Relaxed point defects in Cu2CdSiTe4 (I-4)

Each is one defect in a periodic cell, named by the atoms that it adds and removes. Nearby atoms may have rearranged, and its site needn't be the most stable one. Unless it was free, the lattice is the bulk crystal's, which may come from another functional.

One interstitial H atom (Cd6Cu12HSi6Te24, charge +1), loosely relaxed in r2SCAN:
49
Lattice="3.0413 -9.1239 -6.0753 3.0413 9.1239 -6.0753 9.1239 -3.0413 6.0753" pbc="T T T"
Cu 6.075 -3.038 -9.129
Cd 9.199 -0.077 -8.987
Cu 5.747 3.298 -8.815
Te 4.685 -4.472 -7.536
Te 7.445 -1.627 -7.498
Te 4.606 1.528 -7.456
Si 6.184 -6.025 -6.184
Cu 3.067 -3.022 -6.091
Cu 9.126 -3.041 -6.072
Si 12.157 -0.035 -6.076
Cu 9.141 3.027 -6.052
Si 6.095 -0.007 -6.045
Si 6.072 6.095 -6.044
Te 4.648 -7.675 -4.854
Te 13.764 -4.701 -4.652
Te 7.704 -4.683 -4.629
Te 4.473 -1.399 -4.631
Te 10.539 -1.392 -4.635
Te 7.707 1.391 -4.634
Te 4.464 4.686 -4.637
H 3.869 -6.447 -3.827
Cd 12.133 -3.079 -3.077
Cu 3.037 -0.001 -3.05
Cd 6.113 3.06 -3.068
Cu 9.105 6.068 -3.054
Cu 9.132 -6.09 -3.049
Cd 6.085 -3.035 -3.041
Cu 9.116 -0.003 -3.026
Cd 12.158 3.034 -3.039
Te 10.494 -10.728 -1.475
Te 1.661 -1.448 -1.451
Te 4.468 1.427 -1.483
Te 7.76 -7.505 -1.416
Te 10.508 -4.662 -1.438
Te 4.458 -4.623 -1.382
Te 7.733 -1.447 -1.432
Te 10.515 1.427 -1.441
Te 7.727 4.65 -1.436
Cu 12.092 6.027 -0.082
Si 9.125 -3.054 0
Cu 6.097 -0.001 -0.006
Cu 12.14 0.005 0.021
Si 9.119 3.032 -0.023
Te 10.734 -7.709 1.392
Te 7.517 -4.439 1.441
Te 10.72 -1.652 1.443
Te 4.659 -1.632 1.432
Te 7.515 1.649 1.421
Cd 9.116 -0.001 3.016

One interstitial H atom (Cd6Cu12HSi6Te24, charge -1), loosely relaxed in r2SCAN:
49
Lattice="3.0413 -9.1239 -6.0753 3.0413 9.1239 -6.0753 9.1239 -3.0413 6.0753" pbc="T T T"
Cu 6.156 -2.967 -9.1
Te 4.703 -4.459 -7.567
Te 7.575 -1.628 -7.461
Te 4.761 1.582 -7.547
Cu 3.111 3.002 -6.156
Cu 3.08 -9.062 -6.104
Si 6.094 -6.05 -6.114
Cu 9.278 -3.136 -6.148
Cu 3.072 -3.022 -6.128
Si 6.143 -0.007 -6.097
Cu 9.105 3.057 -6.051
Te 4.496 -7.437 -4.662
Te 7.689 -4.642 -4.673
Te 4.471 -1.358 -4.683
Te 10.561 -1.387 -4.673
Te 4.474 4.688 -4.666
Te 13.881 -4.571 -4.59
Te 7.652 1.436 -4.617
Cu 3.053 -6.037 -3.073
Cd 6.064 -3.013 -3.071
Cd 12.159 -3.01 -3.052
Cu 9.106 -0.005 -3.096
Cu 3.026 0.062 -3.097
Cd 6.079 -9.108 -3.046
Cu 9.071 -6.039 -3.035
Cd 6.169 3.218 -2.95
Cu 8.997 6.065 -3.007
Te 10.643 1.346 -1.573
Te 10.507 -4.62 -1.46
Te 1.658 -1.396 -1.476
Te 7.712 -1.404 -1.463
Te 4.426 1.496 -1.505
Te 10.472 -10.746 -1.436
Te 7.714 -7.493 -1.423
Te 4.432 -4.619 -1.445
Te 7.914 4.515 -1.32
Si 9.132 -9.106 -0.011
Si 3.014 -3.024 -0.016
Si 9.109 -3.011 -0.024
Cu 6.016 0.019 -0.049
Si 9.615 2.528 0.461
Te 10.749 -7.683 1.396
Te 7.481 -4.371 1.425
Te 4.627 -1.625 1.406
Te 10.704 -1.587 1.398
Te 7.404 1.627 1.443
H 10.415 1.625 1.366
Cd 9.123 -6.016 2.978
Cd 9.025 0.013 3.044

One interstitial H atom (Cd6Cu12HSi6Te24, atomic moments summing to 0.6 μB), loosely relaxed in r2SCAN:
49
Lattice="3.0413 -9.1239 -6.0753 3.0413 9.1239 -6.0753 9.1239 -3.0413 6.0753" pbc="T T T"
Cu 6.051 -3.022 -9.136
Cd 9.175 -0.086 -8.973
Cu 5.805 3.259 -8.858
Te 4.647 -4.429 -7.56
Te 7.444 -1.646 -7.483
Te 4.619 1.544 -7.471
Si 6.155 -6.012 -6.131
Cu 3.084 -3.01 -6.087
Cu 9.148 -3.038 -6.07
Si 12.153 -0.009 -6.069
Cu 9.139 3.044 -6.056
Si 6.093 -0.009 -6.05
Si 6.064 6.09 -6.042
Te 4.601 -7.798 -4.828
Te 13.753 -4.683 -4.671
Te 7.768 -4.63 -4.611
Te 4.483 -1.403 -4.628
Te 10.542 -1.401 -4.641
Te 7.707 1.404 -4.646
Te 4.456 4.683 -4.627
H 3.967 -6.462 -3.856
Cd 12.132 -3.077 -3.076
Cd 6.107 -3.039 -3.051
Cu 9.11 6.074 -3.055
Cu 9.141 -6.083 -3.037
Cu 3.033 -0.011 -3.048
Cu 9.119 0.004 -3.038
Cd 6.091 3.039 -3.049
Te 10.488 -10.708 -1.478
Te 4.463 1.404 -1.465
Te 7.735 -7.492 -1.427
Te 10.533 -4.665 -1.422
Te 4.459 -4.621 -1.392
Te 1.642 -1.446 -1.443
Te 7.725 -1.43 -1.427
Te 10.518 1.428 -1.444
Te 7.726 4.649 -1.446
Cu 12.046 6.032 -0.101
Si 9.128 -3.049 -0.013
Cu 6.076 -0.009 0.001
Cu 12.142 0.008 0.016
Si 9.102 3.024 -0.01
Te 10.77 -7.707 1.391
Te 7.525 -4.441 1.442
Te 4.648 -1.633 1.443
Te 10.719 -1.65 1.446
Te 7.488 1.63 1.419
Cd 9.131 -6.103 3.025
Cd 9.117 0.018 3.019
